Relaxed structures: amorphous SiO2/HfO2 with an oxide layer of 50% Ac and 50% Y

Each slab has the added oxide between SiO2 below and HfO2 above. Learned potentials melted, quenched and relaxed it. DFT then relaxed only its middle, for up to 12 steps.

A slab (Ac4Hf24O108Si24Y4), relaxed in r2SCAN:
164
Lattice="10.5 0 0 0 10.5 0 0 0 30" pbc="T T F"
O 7.506 3.908 5.49
O 5.923 6.235 5.68
O 10.264 2.8 5.768
Si 8.931 3.667 6.276
O 4.933 3.802 6.323
Si 6.281 4.722 6.251
O 3.517 6.931 6.309
O 5.306 8.948 6.322
O 1.143 0.468 6.398
O 2.437 2.69 6.404
Si 5.055 7.336 6.546
O 4.754 1.205 6.616
O 9.44 5.187 6.586
Si 0.943 2.064 6.683
O 1.452 8.335 6.804
Si 3.985 2.627 6.953
O 1.377 5.684 7.129
Si 2.263 7.018 7.312
Si 4.836 10.209 7.28
Si 1.723 9.815 7.383
O 8.547 2.899 7.659
O 6.855 5.044 7.741
O 3.308 9.922 7.708
Si 10.419 5.594 7.807
O 5.298 7.05 8.133
O 0.447 2.175 8.253
O 3.798 2.827 8.557
O 10.167 6.987 8.584
O 5.816 10.239 8.586
Si 6.586 6.3 8.725
Si 9.658 3 8.838
O 7.691 7.498 8.79
O 1.031 9.946 8.804
O 2.628 7.058 8.892
O 10.247 4.505 8.99
Si 9.053 7.498 9.633
Si 6.223 0.412 10.019
O 5.662 1.944 10.092
Si 4.071 2.272 10.066
O 9.441 9.004 10.09
Si 0.494 9.427 10.229
O 9.022 2.679 10.251
O 6.358 5.861 10.262
O 3.415 0.784 10.439
O 7.754 0.52 10.506
Si 2.479 7.238 10.457
O 8.845 6.434 10.816
O 1.085 7.998 10.829
O 3.532 8.413 10.914
O 3.65 3.436 11.129
O 0.942 0.114 11.197
O 2.313 5.763 11.204
O 5.521 10.036 11.206
Si 3.899 9.956 11.325
Si 8.42 1.717 11.395
O 1.22 2.877 11.407
Si 7.402 6.073 11.525
Si 2.304 4.102 11.8
Si 0.75 1.462 12.091
O 7.47 4.696 12.285
O 9.666 1.394 12.359
O 7.363 2.237 12.495
O 7.005 7.272 12.523
O 3.575 10.215 12.887
O 2 4.417 13.325
Y 1.095 6.779 13.336
O 1.483 1.156 13.504
Si 7.459 3.628 13.507
O 9.468 6.927 13.463
Si 8.096 7.742 13.738
O 1.407 8.878 13.702
O 8.049 9.331 13.794
Si 2.253 10.235 13.915
Ac 6.264 0.366 14.046
O 6.09 3.552 14.314
O 8.823 3.81 14.343
O 2.898 6.627 14.66
O 7.563 7.065 15.129
O 2.604 10.22 15.45
O 7.69 1.458 15.595
Y 2.211 4.812 15.609
O 0.618 6.556 15.591
O 4.945 1.007 15.788
Y 9.092 5.527 15.776
Ac 5.375 6.51 16.005
Hf 1.807 8.258 16.027
Ac 9.876 1.529 16.14
Y 6.021 2.732 16.413
O 3.792 8.153 16.482
O 0.279 9.656 16.537
O 0.442 3.95 16.624
O 4.081 4.397 16.639
O 7.283 4.697 16.751
Ac 4.054 10.14 17.7
O 1.746 8.2 18.077
O 6.035 8.584 18.214
O 1.835 0.659 18.339
O 9.222 5.861 18.326
O 9.186 0.623 18.395
O 6.143 0.858 18.364
O 9.075 3.287 18.408
O 2.154 5.484 18.366
O 5.628 5.963 18.482
O 9.082 8.566 18.479
O 5.742 3.423 18.568
Hf 0.283 4.544 18.629
Hf 0.347 9.666 18.603
Hf 4.03 4.645 18.712
Hf 7.464 4.571 18.802
Hf 7.496 9.776 18.881
O 3.591 2.975 19.652
O 0.609 2.99 19.852
Hf 2.159 7.144 19.881
Hf 5.619 7.379 19.949
O 3.826 8.274 19.861
Hf 2.156 1.619 20.046
Hf 5.716 1.917 20.002
Hf 9.193 1.932 19.99
Hf 9.18 7.206 19.998
O 0.467 8.292 20.212
O 7.463 3.075 20.294
O 3.997 0.619 20.423
O 0.368 5.754 20.37
O 3.894 5.782 20.425
O 7.486 5.854 20.392
O 7.401 8.393 20.373
O 0.339 0.497 20.465
O 7.467 0.569 20.49
O 2.174 1.706 22.111
O 5.674 1.71 22.111
O 9.175 1.705 22.113
O 2.172 6.953 22.095
O 5.67 6.957 22.095
O 9.176 6.954 22.099
O 2.174 4.424 22.296
O 5.675 4.428 22.298
O 9.178 4.424 22.294
O 2.173 9.679 22.303
O 5.675 9.682 22.306
O 9.173 9.678 22.302
Hf 0.424 0.292 22.594
Hf 3.924 0.292 22.593
Hf 7.425 0.294 22.596
Hf 0.426 5.54 22.577
Hf 3.923 5.54 22.577
Hf 7.427 5.54 22.575
Hf 2.174 2.956 23.694
Hf 5.675 2.958 23.693
Hf 9.176 2.958 23.693
Hf 2.173 8.199 23.684
Hf 5.673 8.2 23.684
Hf 9.173 8.202 23.686
O 7.422 6.905 24.048
O 0.427 1.659 24.07
O 3.925 1.658 24.069
O 7.425 1.66 24.07
O 0.424 4.103 24.112
O 3.923 4.101 24.11
O 7.427 4.103 24.108
O 0.427 6.904 24.054
O 3.922 6.903 24.052
O 0.422 9.346 24.116
O 3.922 9.344 24.114
O 7.424 9.346 24.117

A slab (Ac4Hf24O108Si24Y4), relaxed in r2SCAN:
164
Lattice="10.5 0 0 0 10.5 0 0 0 30" pbc="T T F"
O 0.204 5.249 5.466
O 2.096 7.242 5.599
O 9.776 2.42 5.721
O 10 7.893 5.821
O 7.37 8.236 5.804
O 7.091 1.838 5.866
O 4.869 7.239 5.935
O 8.949 10.359 5.93
Si 0.604 6.722 6.086
Si 10.411 3.842 6.303
Si 8.625 1.405 6.352
Si 3.409 7.758 6.444
Si 8.78 8.806 6.403
O 4.255 3.054 6.471
O 3.461 9.398 6.468
Si 6.324 7.329 6.657
Si 5.748 2.313 6.754
O 7.015 5.874 6.846
O 1.421 3.504 6.886
O 9.135 4.276 7.215
O 5.224 0.851 7.275
Si 2.862 2.906 7.392
Si 3.783 0.12 7.499
O 2.651 1.291 7.462
O 6.499 3.457 7.626
Si 7.624 4.631 7.67
O 0.657 6.54 7.704
O 3.221 7.095 7.922
O 8.755 1.414 7.996
O 6.136 8.044 8.12
O 8.639 8.682 8.051
Si 1.826 6.92 8.745
O 3.176 3.6 8.851
Si 7.291 8.768 9.01
O 3.758 9.966 8.96
O 7.843 4.937 9.233
O 7.026 10.352 9.258
Si 8.193 1.035 9.484
O 5.116 5.561 9.567
O 1.664 8.318 9.56
Si 3.632 4.834 9.847
O 2.302 5.794 9.789
Si 2.486 9.674 9.976
O 7.702 2.427 10.193
O 1.314 0.237 10.295
O 7.073 7.615 10.292
O 9.251 0.294 10.427
Si 8.153 3.977 10.515
Si 6.283 6.122 10.648
O 9.731 4.051 10.801
Si 0.043 0.039 11.379
O 3.747 4.427 11.404
O 7.115 4.881 11.412
O 3.165 9.442 11.451
O 5.338 6.485 11.962
Si 0.03 4.622 12.145
O 0.578 6.107 12.05
O 0.044 9.111 12.121
O 0.134 1.204 12.493
O 1.2 3.549 12.517
O 5.078 0.43 12.73
Si 4.277 5.329 12.674
Y 1.826 7.722 12.721
Si 3.554 10.428 12.779
O 2.711 1.317 12.936
O 9.278 4.528 13.192
Si 1.256 2.101 13.255
O 8.102 7.135 13.271
Ac 6.097 8.67 13.329
O 3.319 6.352 13.431
O 4.887 4.317 13.747
O 8.353 10.118 13.683
O 3.448 9.271 13.89
Si 8.577 5.723 14.02
Hf 9.556 8.441 14.19
Y 4.937 2.095 14.407
O 7.234 2.098 14.594
O 0.966 8.437 14.592
O 1.17 2.24 14.823
Si 7.863 0.609 14.897
O 7.434 5.067 14.948
O 9.772 6.437 14.876
O 6.487 10.308 15.355
O 5.796 7.649 15.459
Y 5.265 5.533 15.786
O 8.998 0.915 16.025
O 8.779 8.737 16.029
O 5.36 3.385 16.099
O 3.954 1.19 16.169
Hf 7.547 3.334 16.337
Ac 2.732 8.565 16.412
O 9.423 3.771 16.555
O 3.334 6.161 16.709
Y 0.811 2.756 16.852
Hf 6.475 8.937 16.915
Ac 9.255 6.181 17.263
O 6.947 5.065 17.428
Hf 9.483 10.016 17.553
Hf 4.472 2.344 17.65
O 2.765 3.388 17.712
O 0.425 8.417 17.712
O 4.757 9.027 17.771
O 0.535 0.833 18.005
O 6.702 2.508 18.014
O 7.522 10.359 17.988
O 7.501 7.751 18.234
O 0.835 4.961 18.262
Hf 2.876 5.44 18.473
O 4.665 4.687 18.938
O 2.683 7.615 18.908
O 4.841 1.007 19.15
O 8.711 4.46 19.357
Hf 6.668 4.591 19.471
Hf 6.933 1.155 19.568
O 8.915 1.501 19.649
Hf 0.814 8.032 19.717
O 9.6 9.445 19.662
O 9.639 6.815 19.817
Hf 0.19 0.994 20.062
Hf 10.484 4.687 20.101
Hf 8.019 8.033 20.097
Ac 4.188 9.347 20.1
O 0.951 2.842 20.404
O 1.473 6.144 20.547
O 6.869 6.368 20.52
O 6.768 9.706 20.528
O 1.584 9.826 20.499
O 6.666 2.892 20.579
O 0.081 1.054 22.198
O 5.329 1.053 22.199
O 0.08 4.553 22.195
O 5.329 4.554 22.201
O 0.079 8.059 22.197
O 5.33 8.052 22.197
O 2.608 1.058 22.392
O 7.858 1.051 22.398
O 7.856 4.55 22.394
O 2.608 4.556 22.394
O 2.607 8.059 22.389
O 7.857 8.055 22.396
Hf 1.494 2.807 22.68
Hf 6.742 2.8 22.684
Hf 1.494 6.308 22.678
Hf 6.743 6.302 22.683
Hf 1.491 9.808 22.678
Hf 6.743 9.803 22.683
Hf 4.077 1.054 23.784
Hf 9.331 1.052 23.786
Hf 4.08 4.555 23.785
Hf 9.331 4.552 23.781
Hf 4.077 8.056 23.781
Hf 9.33 8.055 23.784
O 0.125 2.806 24.154
O 2.932 2.807 24.209
O 5.374 2.803 24.157
O 8.184 2.803 24.211
O 0.126 6.307 24.151
O 2.934 6.308 24.204
O 5.376 6.307 24.157
O 8.185 6.302 24.206
O 0.121 9.808 24.153
O 2.927 9.807 24.208
O 5.368 9.803 24.151
O 8.179 9.804 24.216

A slab (Ac4Hf24O108Si24Y4), relaxed in r2SCAN:
164
Lattice="10.5 0 0 0 10.5 0 0 0 30" pbc="T T F"
O 7.592 0.254 5.5
O 5.003 0.852 5.49
O 8.409 8.034 5.505
O 10.147 10.115 5.726
O 2.281 0.068 5.776
O 4.732 4.597 5.94
O 7.334 5.437 5.877
O 6.743 2.852 6.045
Si 8.635 9.6 6.027
Si 6.46 1.243 6.16
O 3.147 2.494 6.243
O 2.041 4.934 6.213
Si 3.574 0.929 6.288
O 9.927 5.965 6.31
Si 8.407 6.592 6.335
Si 6.264 4.363 6.495
Si 3.355 4.049 6.628
Si 0.918 10.482 6.674
Si 0.693 5.272 7.081
O 0.814 1.424 7.397
O 8.428 9.501 7.637
O 0.218 3.897 7.746
O 3.861 0.274 7.764
O 6.341 0.931 7.753
O 7.872 6.981 7.828
O 5.873 8.886 7.943
O 0.94 9.397 7.878
O 6.105 4.55 8.127
O 3.555 4.084 8.254
O 1.153 6.205 8.309
Si 7.405 8.448 8.332
Si 5.293 10.36 8.405
Si 0.314 2.493 8.487
O 9.287 2.164 8.88
Si 4.897 4.13 9.167
Si 0.46 9.53 9.431
O 9.539 10.27 9.633
O 1.321 2.491 9.774
O 5.428 2.802 9.922
Si 1.107 6.637 9.86
O 7.463 8.375 9.939
O 0.361 8.05 9.996
O 5.041 10.352 9.982
Si 9.039 1.196 10.174
O 4.662 5.182 10.342
O 1.497 10.428 10.321
O 2.635 6.808 10.423
O 7.554 1.429 10.708
O 0.344 5.625 10.86
Si 1.201 1.395 10.967
Si 6.333 2.401 11.22
Si 3.496 5.731 11.301
O 10.11 1.492 11.416
Si 7.571 8.534 11.545
Si 5.121 10.366 11.584
O 2.46 4.584 11.906
O 8.904 9.237 12.009
O 5.342 1.4 12.057
O 6.288 9.417 12.069
O 6.752 3.55 12.241
O 2.131 1.546 12.268
O 3.739 9.879 12.326
Si 0.982 5.292 12.359
O 7.274 7.143 12.366
O 4.179 6.317 12.611
O 10.494 4.302 13.103
O 1.368 6.637 13.181
Si 2.821 0.439 13.279
Y 3.042 7.897 13.591
Y 8.484 3.996 13.668
O 1.742 9.884 13.866
Ac 9.685 10.3 13.89
Si 6.957 7.227 13.967
Ac 4.613 3.857 14.078
O 3.77 1.147 14.323
O 8.576 1.869 14.252
O 5.38 7.562 14.424
O 7.238 5.75 14.574
O 7.855 8.417 14.63
O 6.228 3.025 15.625
O 3.331 7.887 15.825
O 3.277 3.213 15.879
O 8.869 4.054 15.883
Si 4.803 7.2 15.967
Hf 7.843 2.047 16.144
O 6.865 0.266 16.229
O 4.613 5.588 16.213
O 9.614 9.816 16.396
Ac 4.465 1.034 16.69
O 1.41 5.294 16.741
Hf 7.789 8.914 16.67
O 10.003 1.908 16.887
O 6.058 7.685 16.885
Y 7.586 5.584 16.962
Hf 0.01 3.886 17.145
O 8.919 7.268 17.051
Ac 0.885 8.047 17.265
Hf 3.147 4.434 17.406
O 7.634 2.227 18.224
O 3.5 9.78 18.188
Hf 9.686 0.518 18.337
O 9.328 4.824 18.34
O 4.142 2.815 18.372
O 1.577 3.361 18.475
O 8.038 9.715 18.584
O 0.661 9.93 18.701
O 3.528 5.842 18.975
O 7.221 6.041 19.103
O 0.464 6.925 19.395
O 9.938 2.07 19.735
Hf 9.125 6.018 19.981
Hf 3.762 9.653 20.041
O 5.379 0.59 20.073
Hf 7.744 2.642 20.134
O 5.442 8.392 20.13
Hf 4.431 2.439 20.253
O 5.939 3.699 20.271
Hf 1.998 6.071 20.315
Y 5.525 6.089 20.298
Hf 1.097 2.9 20.394
Hf 7.097 9.488 20.353
O 0.424 4.698 20.633
O 2.887 1.039 20.755
O 3.018 4.076 20.845
O 2.934 7.823 20.825
O 8.27 7.841 20.825
O 8.036 0.768 20.859
O 8.416 4.362 20.905
O 1.644 2.578 22.468
O 6.893 2.581 22.479
O 1.642 6.082 22.473
O 6.889 6.084 22.485
O 1.64 9.573 22.468
O 6.887 9.577 22.481
O 4.173 2.577 22.669
O 9.42 2.579 22.674
O 4.172 6.077 22.666
O 9.418 6.079 22.673
O 4.169 9.575 22.675
O 9.416 9.574 22.677
Hf 3.06 0.826 22.952
Hf 8.308 0.827 22.963
Hf 3.058 4.327 22.951
Hf 8.306 4.327 22.966
Hf 3.055 7.825 22.954
Hf 8.302 7.827 22.968
Hf 0.398 2.575 24.057
Hf 5.643 2.576 24.063
Hf 0.393 6.076 24.059
Hf 5.637 6.076 24.066
Hf 0.396 9.573 24.058
Hf 5.641 9.575 24.066
O 1.691 0.823 24.422
O 6.938 0.828 24.434
O 1.691 4.322 24.425
O 6.937 4.324 24.441
O 1.691 7.829 24.432
O 6.938 7.831 24.446
O 4.496 0.827 24.485
O 9.751 0.827 24.486
O 4.494 4.329 24.483
O 9.75 4.329 24.488
O 4.494 7.823 24.485
O 9.749 7.824 24.49

A slab (Ac4Hf24O108Si24Y4), relaxed in r2SCAN:
164
Lattice="10.5 0 0 0 10.5 0 0 0 30" pbc="T T F"
O 1.678 7.81 5.439
O 2.26 10.498 5.672
O 1.025 2.388 5.881
O 1.518 5.007 5.937
O 9.948 6.637 5.904
O 4.038 8.484 6.091
O 7.526 5.428 6.21
Si 1.042 6.544 6.22
Si 2.509 8.99 6.197
Si 2.102 1.363 6.547
O 3.497 2.172 6.537
O 5.747 3.474 6.612
O 9.637 4.157 6.63
O 5.216 6.1 6.572
O 5.687 0.768 6.697
Si 0.705 3.779 6.656
Si 9.001 5.64 6.758
Si 6.244 4.941 7.057
Si 4.938 7.596 7.099
Si 4.978 2.168 7.151
O 6.199 8.6 7.372
O 2.074 9.091 7.75
O 1.365 6.654 7.819
Si 6.011 10.142 7.838
O 1.629 1.094 8.095
O 0.963 3.523 8.259
O 8.922 6.267 8.25
O 7.383 0.137 8.506
O 4.189 7.248 8.467
O 9.574 1.588 8.555
O 6.573 4.87 8.664
Si 1.471 7.997 8.745
O 4.911 2.234 8.794
Si 0.591 2.062 8.899
O 4.709 10.22 8.864
O 10.448 8.305 9.172
Si 9.008 7.52 9.256
Si 8.236 1.189 9.374
O 7.5 2.582 9.608
Si 4.494 1.027 9.862
Si 7.161 4.097 9.964
Si 3.94 7.358 10.049
O 2.368 7.912 10.103
O 7.823 7.998 10.065
O 3.068 0.845 10.503
O 0.601 2.046 10.52
O 8.478 4.772 10.621
O 3.978 5.841 10.56
O 8.508 0.364 10.703
O 5.961 4.088 11.03
O 5.553 1.118 11.126
O 4.753 8.296 11.128
Si 4.921 5.116 11.65
O 9.581 6.621 12.044
Si 0.294 2.381 12.096
Si 9.183 5.003 12.092
Ac 2.318 9.817 12.12
O 10.494 3.986 12.178
Si 8.522 0.325 12.289
O 5.759 6.293 12.428
O 9.461 1.586 12.686
O 3.987 4.376 12.697
Si 5.104 7.755 12.701
O 9.113 9.374 12.682
Si 5.581 1.037 12.753
O 1.465 1.68 12.963
O 7.104 0.461 13.087
Si 9.716 7.896 13.079
O 0.794 8.152 13.232
O 4.391 0.088 13.336
O 8.247 4.742 13.33
O 3.633 7.889 13.367
O 5.473 2.428 13.558
O 6.051 8.352 13.897
Si 4.645 3.742 14.055
O 9.083 7.581 14.548
Y 7.29 5.961 14.78
O 3.307 3.342 14.87
O 5.542 4.744 14.885
Y 2.25 1.426 15.029
Hf 4.314 9.062 15.093
O 2.405 9.728 15.117
Ac 1.274 7.49 15.569
Ac 7.655 9.575 15.898
O 5.438 10.275 16.131
O 0.862 2.477 16.261
O 4.126 7.508 16.276
O 8.502 5.066 16.355
O 1.726 5.458 16.626
O 6.979 7.292 16.847
O 8.356 1.213 16.875
Y 9.461 3.195 16.883
Hf 2.894 3.794 16.855
O 3.324 1.745 17.003
O 10.333 7.229 17.593
O 4.441 4.617 17.658
Hf 4.994 6.499 17.863
Hf 8.444 6.323 17.991
Y 4.875 0.669 18.302
O 3.185 9.681 18.522
O 6.812 9.897 18.488
O 1.879 3.858 18.605
O 9.87 4.887 18.646
O 9.897 10.007 18.598
Ac 1.467 0.992 18.718
O 6.758 5.367 18.731
Hf 1.205 5.98 18.653
O 3.094 6.793 18.737
Hf 8.275 0.81 18.873
O 9.655 2.294 18.974
O 6.728 2.156 19.245
O 3.789 1.969 19.636
O 5.218 7.576 19.586
O 8.359 7.651 19.713
O 1.12 7.554 19.982
Hf 6.542 3.935 20.118
Hf 3.131 8.51 20.051
Hf 6.616 8.815 20.228
Hf 10.088 8.802 20.186
Hf 2.981 3.537 20.325
Hf 10.251 3.683 20.319
O 1.273 2.396 20.681
O 4.75 4.622 20.716
O 1.285 5.023 20.691
O 1.346 9.935 20.68
O 4.872 9.883 20.657
O 8.311 10.168 20.709
O 8.345 4.462 20.782
O 3.063 3.587 22.368
O 6.565 3.587 22.369
O 10.065 3.589 22.371
O 3.065 8.838 22.357
O 6.562 8.84 22.357
O 10.065 8.843 22.355
O 3.064 0.864 22.551
O 6.564 0.864 22.555
O 10.064 0.868 22.553
O 3.065 6.111 22.562
O 6.565 6.112 22.561
O 10.065 6.114 22.551
Hf 1.313 10.249 22.839
Hf 4.813 10.248 22.837
Hf 8.314 10.251 22.838
Hf 1.313 4.997 22.852
Hf 4.814 4.997 22.853
Hf 8.315 4.997 22.853
Hf 3.064 2.33 23.947
Hf 6.564 2.33 23.949
Hf 3.065 7.586 23.944
Hf 6.565 7.586 23.943
Hf 10.065 7.585 23.938
Hf 10.065 2.33 23.951
O 1.315 3.623 24.324
O 4.813 3.623 24.322
O 8.313 3.623 24.325
O 1.313 8.876 24.309
O 4.812 8.877 24.311
O 8.311 8.876 24.307
O 1.314 1.18 24.37
O 4.812 1.181 24.367
O 8.314 1.181 24.371
O 1.31 6.436 24.373
O 4.815 6.436 24.376
O 8.318 6.437 24.373

A slab (Ac4Hf24O108Si24Y4), relaxed in r2SCAN:
164
Lattice="10.5 0 0 0 10.5 0 0 0 29" pbc="T T F"
O 0.426 2.668 5.043
O 5.72 2.302 5.107
O 3.056 2.138 5.165
O 8.345 2.953 5.195
O 6.562 4.777 5.673
Si 6.883 3.196 5.803
Si 9.728 3.36 5.903
Si 4.426 1.811 5.956
Si 1.737 2.535 5.998
O 10.031 4.957 6.028
O 4.343 6.039 5.997
O 3.531 8.483 6.076
O 1.696 6.511 6.176
O 4.562 0.267 6.332
Si 3.181 6.99 6.578
Si 5.746 5.693 6.722
O 1.871 3.975 6.767
Si 0.891 5.282 6.868
O 1.403 1.349 7.074
O 6.633 6.939 7.21
Si 4.098 9.515 7.199
O 4.299 2.592 7.379
O 6.863 2.815 7.397
O 9.836 2.84 7.457
O 9.449 0.381 7.932
Si 0.095 1.511 8.03
O 5.412 4.876 8.083
O 5.341 8.984 8.088
Si 5.512 3.273 8.198
O 3.284 7.019 8.212
O 7.892 8.933 8.26
O 0.522 5.616 8.407
Si 6.588 8.017 8.414
O 2.936 9.624 8.35
Si 8.526 10.186 9.043
Si 2.825 8.251 9.222
O 1.282 7.894 9.548
O 7.573 0.861 9.572
O 0.558 1.424 9.563
O 5.641 2.666 9.694
Si 0.708 6.406 9.811
O 6.278 7.482 9.849
O 9.241 9.471 10.326
Si 6.692 1.76 10.588
O 9.821 6.769 10.609
O 3.596 8.35 10.617
O 1.68 5.558 10.821
O 1.955 2.956 10.987
Si 1.108 1.583 11.054
O 6.529 5.403 11.128
O 7.65 2.929 11.344
Si 6.439 6.991 11.349
Si 9.231 8.162 11.27
O 2.186 0.46 11.582
O 6.071 0.817 11.691
Si 1.79 4.287 11.851
O 7.786 7.727 11.873
O 10.424 1.562 12.143
Si 6.922 4.21 12.11
Si 3.772 8.108 12.223
O 5.215 7.351 12.322
O 10.091 8.584 12.569
O 5.562 3.52 12.66
O 0.45 4.307 12.733
O 3.048 4.272 12.924
O 4.058 9.636 12.901
Si 2.968 0.348 13.003
O 2.565 7.402 12.951
O 7.964 4.72 13.197
O 3.861 1.682 13.445
Y 9.218 3.011 13.452
Si 4.227 3.315 13.51
Y 10.251 10.437 13.694
Y 6.241 0.263 13.75
Ac 0.402 6.578 13.752
O 8.309 0.988 13.93
O 1.949 0.086 14.224
O 6.553 8.816 14.521
O 4.616 3.611 15.047
O 0.04 2.033 15.139
O 0.277 4.7 15.582
O 9.408 9.656 15.643
O 7.802 3.196 15.667
O 9.225 7.123 15.721
O 1.417 7.531 15.709
O 6.182 1.036 16.01
Hf 7.437 8.019 15.974
Si 0.607 3.208 16.121
Y 8.649 1.189 16.28
Hf 5.951 3.03 16.441
O 2.162 3.149 16.485
Ac 2.714 0.753 16.66
O 6.687 6.266 16.673
Hf 0.095 8.436 16.84
Ac 2.648 5.754 16.998
Ac 8.977 5.215 17.333
O 10.241 2.98 17.516
O 0.538 10.344 17.577
O 7.168 9.107 17.661
O 4.623 1.87 17.791
O 4.521 4.295 17.787
O 4.128 9.757 17.984
O 7.1 3.785 18.126
O 1.692 7.956 18.243
Hf 5.867 0.292 18.347
O 7.771 1.119 18.281
O 4.44 6.967 18.332
O 9.568 7.6 18.411
Hf 5.893 5.656 18.495
O 0.755 5.344 18.645
O 1.909 1.751 19.073
O 7.385 6.576 19.413
Hf 0.591 0.267 19.517
Hf 4.249 3.042 19.529
Hf 0.649 3.376 19.5
Hf 3.757 8.415 19.527
Hf 7.835 8.435 19.507
Hf 7.83 2.598 19.672
Hf 0.818 7.065 19.783
O 5.894 1.696 19.916
O 9.781 1.754 19.853
O 9.268 4.216 20.029
O 5.906 9.348 19.963
O 2.522 4.049 20.081
O 5.664 4.391 20.134
O 9.485 9.515 20.112
O 2.261 9.709 20.142
O 2.61 6.882 20.301
O 0.647 3.037 21.727
O 4.149 3.037 21.723
O 7.657 3.035 21.727
O 0.647 8.289 21.716
O 4.148 8.29 21.717
O 7.652 8.284 21.718
O 0.647 0.316 21.91
O 4.151 0.316 21.912
O 7.65 0.312 21.908
O 0.645 5.563 21.918
O 4.147 5.562 21.92
O 7.649 5.561 21.919
Hf 2.395 4.448 22.209
Hf 5.898 4.45 22.21
Hf 9.397 4.444 22.213
Hf 2.397 9.701 22.197
Hf 5.899 9.698 22.2
Hf 9.398 9.695 22.196
Hf 0.647 1.78 23.306
Hf 4.15 1.784 23.305
Hf 7.651 1.777 23.306
Hf 0.646 7.037 23.302
Hf 4.145 7.037 23.303
Hf 7.648 7.035 23.305
O 2.398 0.634 23.725
O 5.902 0.634 23.728
O 9.396 0.629 23.726
O 2.399 3.075 23.68
O 5.897 3.076 23.68
O 9.399 3.072 23.688
O 2.395 5.888 23.733
O 5.897 5.89 23.732
O 9.395 5.886 23.736
O 2.394 8.329 23.669
O 5.894 8.33 23.675
O 9.398 8.327 23.674

A slab (Ac4Hf24O108Si24Y4), relaxed in r2SCAN:
164
Lattice="10.5 0 0 0 10.5 0 0 0 30" pbc="T T F"
O 8.34 2.939 5.462
O 9.342 5.638 5.701
O 2.795 9.296 5.892
O 4.373 0.968 6.05
O 0.24 7.899 6.025
O 0.444 3.66 6.06
Si 9.357 4.074 6.148
O 2.63 5.498 6.166
O 7.881 7.636 6.422
O 5.598 9.187 6.472
O 5.832 3.13 6.59
Si 9.432 7.019 6.569
Si 4.148 9.952 6.597
O 2.979 3.093 6.667
Si 1.805 4.212 6.792
O 5.072 6.774 6.76
Si 1.552 8.604 6.765
Si 4.413 2.364 6.898
Si 7.42 2.819 6.87
Si 6.339 7.835 7.036
Si 3.541 6.37 7.215
O 8.438 3.956 7.546
O 2.469 7.542 7.629
O 0.802 9.751 7.628
O 7.462 1.465 7.803
O 9.897 6.681 8.109
O 1.189 4.68 8.248
O 3.784 10.035 8.19
O 4.423 2.023 8.487
O 3.766 5.393 8.489
O 6.7 7.83 8.614
Si 0.62 0.262 8.868
O 9.77 1.144 8.854
O 1.883 1.278 8.868
Si 3.447 0.871 9.051
Si 0.252 5.694 9.11
Si 8.202 1.289 9.258
O 6.064 5.677 9.923
O 9.92 4.659 10.033
Si 4.442 5.492 9.971
Si 6.904 7.115 10.044
O 8.027 2.788 10.063
O 0.961 6.69 10.145
O 0.88 9.791 10.161
O 7.609 0.243 10.299
O 8.375 7.33 10.545
O 3.815 0.654 10.605
O 3.854 6.746 10.829
O 4.041 4.157 10.851
Si 9.04 3.742 11.001
O 6.037 7.963 11.214
Si 0.968 6.487 11.746
Si 0.973 9.401 11.708
O 2.283 2.487 11.846
Si 3.146 1.103 12.004
O 9.714 2.71 12.007
Si 2.899 3.984 12.023
O 8.108 4.72 11.982
O 1.83 5.158 12.011
Si 4.735 7.42 12.049
Y 7.985 9.068 12.06
Ac 6.617 2.049 12.193
O 1.569 7.957 12.213
O 10.073 9.631 12.395
O 2.027 10.471 12.46
O 10.146 6.274 12.603
O 4.113 8.659 12.787
O 4.299 1.294 13.073
Si 8.608 5.892 13.068
O 5.03 6.212 13.122
O 7.806 0.466 13.257
O 7.821 7.256 13.295
O 3.533 4.06 13.509
Ac 10.255 1.213 13.809
O 6.035 3.767 13.848
Si 4.897 4.868 14.014
Hf 2.845 9.08 14.338
O 8.797 5.274 14.597
O 1.233 9.874 15.123
O 1.424 2.452 15.331
O 3.99 10.182 15.444
Ac 4.084 2.086 15.461
O 4.575 5.043 15.617
O 3.116 7.627 15.676
Hf 9.633 6.492 15.948
O 9.01 1.455 15.977
O 9.327 8.435 16.025
O 0.971 6.018 16.251
O 6.37 2.665 16.433
Hf 2.915 5.956 16.845
Si 7.75 1.985 16.928
Hf 9.246 10.065 17.067
Hf 1.129 2.333 17.213
Y 6.652 4.866 17.157
Y 3.085 9.287 17.311
O 2.765 1.201 17.488
O 8.54 6.101 17.548
O 7.49 0.509 17.612
O 2.349 4.053 17.66
O 8.382 3.206 17.805
O 0.247 0.562 17.948
O 4.91 6.215 17.904
O 2.503 7.287 18.329
O 4.702 10.076 18.553
O 0.274 3.313 18.902
O 9.143 9.337 18.932
O 3.95 2.902 19.173
O 6.625 4.788 19.372
O 2.134 9.632 19.443
Hf 3.424 0.852 19.462
Y 8.957 6.884 19.674
Hf 8.936 3.176 19.822
Hf 2.08 3.746 19.754
Hf 5.382 6.546 19.779
O 6.989 7.681 19.835
O 7.13 2.183 19.863
Ac 6.785 10.214 19.924
Hf 0.294 10.378 19.921
O 1.712 1.626 20.179
O 1.652 5.593 20.191
Hf 5.54 3.255 20.291
Hf 2.151 7.505 20.308
O 9.568 1.373 20.624
O 9.337 4.945 20.62
O 4.168 8.007 20.576
O 0.188 8.325 20.617
O 4.426 4.976 20.732
O 4.857 1.305 20.789
O 2.971 3.197 22.301
O 8.223 3.197 22.291
O 2.973 6.696 22.302
O 8.224 6.697 22.291
O 2.971 10.199 22.302
O 8.222 10.198 22.292
O 0.25 3.194 22.492
O 5.497 3.192 22.497
O 0.251 6.694 22.49
O 5.498 6.692 22.495
O 0.249 10.192 22.493
O 5.497 10.193 22.497
Hf 4.384 1.443 22.789
Hf 9.636 1.443 22.777
Hf 4.384 4.942 22.788
Hf 9.636 4.943 22.776
Hf 4.386 8.442 22.787
Hf 9.637 8.443 22.776
Hf 1.719 3.192 23.884
Hf 6.973 3.192 23.878
Hf 1.719 6.692 23.884
Hf 6.973 6.691 23.878
Hf 1.719 10.192 23.884
Hf 6.973 10.191 23.879
O 8.266 1.445 24.249
O 8.266 4.945 24.247
O 8.265 8.444 24.246
O 0.573 1.443 24.304
O 3.014 1.446 24.261
O 5.827 1.442 24.31
O 0.572 4.944 24.306
O 3.014 4.943 24.26
O 5.826 4.942 24.309
O 0.572 8.441 24.306
O 3.014 8.445 24.258
O 5.826 8.441 24.309
